Relaxed structures: Fm-3m YN(100) on P63/mmc InGaO3(10-12)

4 cells of YN(100) on 1 of InGaO3(10-12), with [011] along [1-210]; the film is strained by −3.5% and −3.9% in the plane and +1.7% along its normal. The learned potential PET-MAD placed the film on the substrate, for up to three pairs of terminations. DFT then relaxed up to 6 Å on each side of the interface, with the rest of the substrate held and the rest of the film rigid, and the same atoms of each slab alone.

The strained slab of Fm-3m YN(100) alone (40 N and 40 Y atoms), relaxed in r2SCAN+rVV10:
80
Lattice="3.3215 0 0 0 13.3323 0 0 0 35.84" pbc="T T F"
N 2.99 0.055 6.835
Y 1.331 1.721 6.772
N 2.99 3.388 6.835
Y 1.331 5.054 6.772
N 2.99 6.721 6.834
Y 1.33 8.387 6.771
N 2.99 10.054 6.835
Y 1.33 11.72 6.772
Y 2.991 0.054 9.217
N 1.33 1.722 9.197
Y 2.992 3.387 9.217
N 1.33 5.055 9.196
Y 2.991 6.721 9.217
N 1.33 8.388 9.197
Y 2.991 10.053 9.217
N 1.33 11.721 9.197
N 2.991 0.055 11.709
Y 1.33 1.722 11.709
N 2.991 3.388 11.709
Y 1.33 5.055 11.709
N 2.991 6.721 11.709
Y 1.33 8.388 11.709
N 2.991 10.054 11.709
Y 1.33 11.721 11.709
Y 2.991 0.055 14.194
N 1.33 1.722 14.194
Y 2.991 3.388 14.194
N 1.33 5.055 14.194
Y 2.991 6.721 14.194
N 1.33 8.388 14.194
Y 2.991 10.054 14.194
N 1.33 11.721 14.194
N 2.991 0.055 16.679
Y 1.33 1.722 16.679
N 2.991 3.388 16.679
Y 1.33 5.055 16.679
N 2.991 6.721 16.679
Y 1.33 8.388 16.679
N 2.991 10.054 16.679
Y 1.33 11.721 16.679
Y 2.991 0.055 19.164
N 1.33 1.722 19.164
Y 2.991 3.388 19.164
N 1.33 5.055 19.164
Y 2.991 6.721 19.164
N 1.33 8.388 19.164
Y 2.991 10.054 19.164
N 1.33 11.721 19.164
N 2.991 0.055 21.649
Y 1.33 1.722 21.649
N 2.991 3.388 21.649
Y 1.33 5.055 21.649
N 2.991 6.721 21.649
Y 1.33 8.388 21.649
N 2.991 10.054 21.649
Y 1.33 11.721 21.649
Y 2.991 0.055 24.135
N 1.33 1.722 24.135
Y 2.991 3.388 24.135
N 1.33 5.055 24.135
Y 2.991 6.721 24.135
N 1.33 8.388 24.135
Y 2.991 10.054 24.135
N 1.33 11.721 24.135
N 2.989 0.056 26.639
Y 1.332 1.721 26.628
N 2.989 3.389 26.639
Y 1.332 5.054 26.628
N 2.989 6.722 26.639
Y 1.332 8.387 26.628
N 2.989 10.055 26.639
Y 1.332 11.72 26.628
N 1.328 1.72 29.007
N 1.328 5.053 29.007
N 1.328 8.386 29.007
N 1.328 11.719 29.007
Y 2.991 0.053 29.071
Y 2.991 3.386 29.071
Y 2.991 6.719 29.071
Y 2.991 10.052 29.071
